Relaxed structures: Fd-3m ZnGa2O4(100) on Cmcm SnSe(010)

1 cell of ZnGa2O4(100) on 2 of SnSe(010), with [01-1] along [101]; the film is strained by +2.3% and +1.6% in the plane and −2.3% along its normal. The learned potential PET-MAD placed the film on the substrate, for up to three pairs of terminations. DFT then relaxed up to 6 Å on each side of the interface, with the rest of the substrate held and the rest of the film rigid, and the same atoms of each slab alone.

The interface (18 Ga, 36 O, 16 Se, 16 Sn and 9 Zn atoms), relaxed in r2SCAN+rVV10:
95
Lattice="4.2284 4.2553 0 -4.2284 4.2553 0 0 0 56" pbc="T T F"
Sn -3.308 4.089 7.262
Sn 0.921 4.089 7.262
Se -1.036 2.057 7.509
Se -1.036 6.312 7.509
Se -3.156 4.179 9.963
Se 1.073 4.179 9.963
Sn -1.209 1.939 10.211
Sn -1.209 6.195 10.211
Sn 1.057 2.128 13.199
Sn 1.057 6.383 13.199
Se -1.057 4.255 13.445
Se 3.171 4.255 13.445
Se 1.057 2.128 15.905
Se 1.057 6.383 15.905
Sn -1.057 4.255 16.151
Sn 3.171 4.255 16.151
Sn -3.171 4.255 19.068
Sn 1.057 4.255 19.068
Se -1.057 2.128 19.314
Se -1.057 6.383 19.314
Se -3.171 4.255 21.774
Se 1.057 4.255 21.774
Sn -1.057 2.128 22.02
Sn -1.057 6.383 22.02
Sn 0.964 7.154 24.694
Sn 0.957 2.743 25.065
Se 3.459 4.832 25.253
Se -1.217 4.308 25.651
Sn -0.035 6.187 27.695
Se 1.598 2.873 27.781
Sn 0.175 0.693 28.244
Se -1.641 2.379 29.23
O -0.237 5.559 29.718
O -3.356 4.799 30.23
Ga -1.536 4.463 30.319
Zn 1.263 5.812 31.065
Ga 0.356 0.69 32.035
O 0.66 2.587 32.142
O -1.631 4.951 32.145
O 2.599 4.713 32.165
O 0.269 7.098 32.221
Ga 2.525 2.675 32.319
Zn -0.481 3.745 33.221
O 0.34 0.514 34.06
O -1.748 2.638 34.249
O 2.702 2.876 34.209
Ga 2.585 4.89 34.184
Ga 0.488 7.037 34.177
O 0.603 5.011 34.269
Zn 1.497 1.661 35.203
O 2.487 5.008 36.148
O 0.585 6.904 36.149
Ga -1.636 2.765 36.218
Ga 0.479 4.892 36.217
O 0.374 2.881 36.286
O -1.529 4.777 36.285
Zn 3.65 3.829 37.233
O -1.524 2.876 38.182
O 0.368 4.781 38.181
Ga -1.635 4.892 38.249
O 0.59 0.748 38.318
O 2.483 2.654 38.318
Ga 0.48 2.764 38.25
Zn 1.535 5.957 39.266
O 0.585 2.649 40.214
O -1.742 5.008 40.214
Ga 0.478 0.637 40.282
Ga 2.593 2.765 40.283
O 2.7 4.777 40.35
O 0.374 7.136 40.352
Zn -0.579 3.829 41.298
O 0.368 0.526 42.247
O 2.704 2.876 42.248
Ga 2.593 4.892 42.315
Ga 0.48 7.019 42.316
O -1.745 2.654 42.384
O 0.59 5.003 42.383
Zn 1.482 1.754 43.323
Ga -1.615 2.766 44.34
O -1.505 4.801 44.293
Ga 0.497 4.872 44.344
O 2.475 5.009 44.284
O 0.585 6.882 44.278
O 0.357 2.909 44.478
Zn 3.551 3.742 45.337
Ga -1.71 5.003 46.161
O 0.583 0.664 46.344
O -1.589 3.003 46.281
O 2.387 2.607 46.432
O 0.308 4.855 46.401
Ga 0.449 2.808 46.582
Zn 1.165 6.382 47.278
Ga 0.314 0.551 48.265
O 0.092 2.282 48.374
O 0.619 7.423 48.722

The strained slab of Fd-3m ZnGa2O4(100) alone (18 Ga, 36 O and 9 Zn atoms), relaxed in r2SCAN+rVV10:
63
Lattice="4.2284 4.2553 0 -4.2284 4.2553 0 0 0 32" pbc="T T F"
O 0.072 5.049 6.55
O -3.303 4.573 6.899
Ga -1.572 4.775 6.991
Zn 1.097 5.591 8.004
Ga 0.424 0.643 8.695
O 0.628 2.586 8.846
O 2.623 4.744 8.884
O -1.664 5.035 8.918
O 0.246 7.093 8.986
Ga 2.481 2.719 9.113
Zn -0.504 3.765 9.926
O 0.34 0.534 10.792
Ga 2.608 4.938 10.928
Ga 0.477 7.067 10.928
O -1.75 2.671 10.986
O 2.681 2.927 10.978
O 0.606 5.032 10.993
Zn 1.483 1.679 11.944
O 2.486 5.037 12.887
O 0.584 6.933 12.888
Ga -1.637 2.794 12.957
O 0.373 2.91 13.025
O -1.53 4.806 13.024
Ga 0.478 4.921 12.956
Zn 3.649 3.858 13.972
O -1.525 2.905 14.922
O 0.368 4.81 14.921
Ga 0.479 2.793 14.989
Ga -1.636 4.921 14.989
O 0.589 0.777 15.057
O 2.482 2.683 15.057
Zn 1.534 5.986 16.005
Ga 0.478 0.666 17.021
O 0.584 2.678 16.954
Ga 2.592 2.794 17.022
O -1.742 5.037 16.953
O 2.699 4.806 17.09
O 0.373 7.165 17.091
Zn -0.58 3.858 18.038
O 0.367 0.555 18.986
O 2.704 2.905 18.987
O -1.746 2.683 19.123
Ga 2.593 4.921 19.054
O 0.589 5.032 19.123
Ga 0.479 7.048 19.055
Zn 1.482 1.783 20.062
O -1.506 4.83 21.032
O 2.474 5.038 21.024
O 0.584 6.911 21.017
Ga -1.616 2.795 21.079
Ga 0.496 4.901 21.084
O 0.356 2.938 21.217
Zn 3.55 3.771 22.076
Ga -1.711 5.032 22.9
O -1.59 3.032 23.02
O 0.582 0.692 23.084
O 0.308 4.884 23.141
O 2.386 2.636 23.171
Ga 0.448 2.837 23.321
Zn 1.164 6.41 24.018
Ga 0.313 0.58 25.004
O 0.091 2.311 25.114
O 0.619 7.452 25.461

The interface (18 Ga, 36 O, 16 Se, 16 Sn and 9 Zn atoms), relaxed in r2SCAN+rVV10:
95
Lattice="4.2284 4.2553 0 -4.2284 4.2553 0 0 0 56" pbc="T T F"
Sn -3.308 4.089 7.225
Sn 0.921 4.089 7.225
Se -1.036 2.057 7.471
Se -1.036 6.312 7.471
Se -3.156 4.179 9.925
Se 1.073 4.179 9.925
Sn -1.209 1.939 10.173
Sn -1.209 6.195 10.173
Sn 1.057 2.128 13.161
Sn 1.057 6.383 13.161
Se -1.057 4.255 13.407
Se 3.171 4.255 13.407
Se 1.057 2.128 15.867
Se 1.057 6.383 15.867
Sn -1.057 4.255 16.113
Sn 3.171 4.255 16.113
Sn -3.171 4.255 19.03
Sn 1.057 4.255 19.03
Se -1.057 2.128 19.276
Se -1.057 6.383 19.276
Se -3.171 4.255 21.736
Se 1.057 4.255 21.736
Sn -1.057 2.128 21.982
Sn -1.057 6.383 21.982
Sn 1.359 2.687 24.863
Se 3.357 4.532 24.974
Sn 1.075 6.926 25.149
Se -0.702 4.605 25.473
Se 1.331 2.461 27.562
Se 1.145 6.958 27.936
Sn -1.328 4.728 28.033
Sn 3.077 5 28.425
O -0.411 1.993 30.145
Ga 0.131 3.718 30.131
O 1.832 4.306 30.14
Zn 2.793 5.308 31.451
O -0.465 4.33 32.007
O -2.284 6.163 32.271
O 4.021 4.072 32.381
Ga -2.442 4.282 32.389
Ga -0.41 6.327 32.397
O 1.58 6.532 32.372
Zn 0.733 3.129 33.231
O -2.559 4.098 34.316
O -0.232 6.45 34.321
O -0.46 1.984 34.382
Ga 3.879 4.221 34.354
O 1.867 4.336 34.38
Ga 1.762 6.351 34.355
Zn -1.409 5.285 35.395
O 3.772 4.337 36.303
O 1.87 6.233 36.304
Ga -0.351 2.093 36.373
O 1.659 2.21 36.441
O -0.244 4.106 36.44
Ga 1.763 4.221 36.372
Zn 0.706 7.413 37.388
O -0.239 2.205 38.338
O 1.653 4.109 38.337
Ga 1.765 2.092 38.405
Ga -0.35 4.22 38.405
O -2.353 4.332 38.473
O -0.46 6.238 38.474
Zn 2.82 5.285 39.421
O 1.87 1.977 40.37
Ga -2.465 4.221 40.437
O -0.457 4.337 40.369
Ga -0.351 6.349 40.438
O 3.985 4.106 40.506
O 1.659 6.465 40.507
Zn 0.706 3.157 41.453
O -2.575 4.109 42.402
O -0.239 6.46 42.403
O -0.461 1.982 42.539
Ga 3.878 4.22 42.47
O 1.875 4.332 42.539
Ga 1.765 6.348 42.471
Zn -1.402 5.279 43.445
O 3.765 4.332 44.443
O 1.875 6.232 44.446
Ga -0.336 2.084 44.496
O 1.672 2.219 44.509
O -0.249 4.092 44.522
Ga 1.756 4.235 44.511
Zn 0.652 7.362 45.51
Ga 1.838 2.092 46.431
O -0.157 2.237 46.454
O 1.622 4.091 46.507
Ga -0.398 4.216 46.458
O -0.498 6.128 46.59
O -2.387 4.362 46.674
Zn 2.853 5.309 47.691
Ga -3.159 3.468 48.379
O 3.739 4.048 48.716
O -1.802 2.514 48.775

The strained slab of Fd-3m ZnGa2O4(100) alone (18 Ga, 36 O and 9 Zn atoms), relaxed in r2SCAN+rVV10:
63
Lattice="4.2284 4.2553 0 -4.2284 4.2553 0 0 0 32" pbc="T T F"
O -1.021 2.541 6.66
O 1.933 4.001 6.729
Ga 0.353 3.472 7.054
Zn 2.796 5.311 7.714
O -0.417 4.365 8.749
O -2.311 6.126 8.838
O 4.026 4.097 8.918
Ga -2.405 4.213 8.959
Ga -0.419 6.353 8.988
O 1.581 6.491 8.966
Zn 0.771 3.11 9.9
O -2.558 4.091 10.896
Ga 3.894 4.241 10.905
Ga 1.756 6.339 10.918
O -0.25 6.478 10.909
O -0.453 1.982 10.976
O 1.884 4.334 10.979
Zn -1.406 5.28 11.962
Ga -0.343 2.093 12.95
Ga 1.771 4.22 12.949
O 3.78 4.336 12.88
O 1.877 6.232 12.881
O 1.667 2.209 13.018
O -0.236 4.105 13.017
Zn 0.714 7.412 13.965
O -0.231 2.204 14.915
O 1.661 4.109 14.913
Ga 1.773 2.092 14.982
Ga -0.342 4.22 14.981
O -2.346 4.331 15.05
O -0.453 6.237 15.05
Zn 2.827 5.285 15.998
O 1.877 1.977 16.946
O -0.449 4.336 16.946
Ga -2.457 4.22 17.014
Ga -0.343 6.348 17.015
O 3.992 4.105 17.082
O 1.667 6.465 17.083
Zn 0.714 3.157 18.03
O -2.567 4.109 18.979
Ga 3.886 4.22 19.047
Ga 1.773 6.347 19.047
O -0.231 6.459 18.98
O -0.453 1.982 19.116
O 1.883 4.331 19.115
Zn -1.394 5.278 20.022
O 3.773 4.331 21.02
O 1.883 6.232 21.022
Ga -0.328 2.084 21.072
O 1.679 2.219 21.086
O -0.241 4.091 21.099
Ga 1.764 4.234 21.087
Zn 0.66 7.362 22.087
Ga 1.845 2.092 23.008
O -0.149 2.237 23.03
Ga -0.39 4.215 23.034
O 1.63 4.091 23.083
O -0.49 6.128 23.167
O -2.379 4.361 23.251
Zn 2.86 5.309 24.268
Ga -3.151 3.467 24.956
O 3.747 4.048 25.292
O -1.794 2.514 25.352
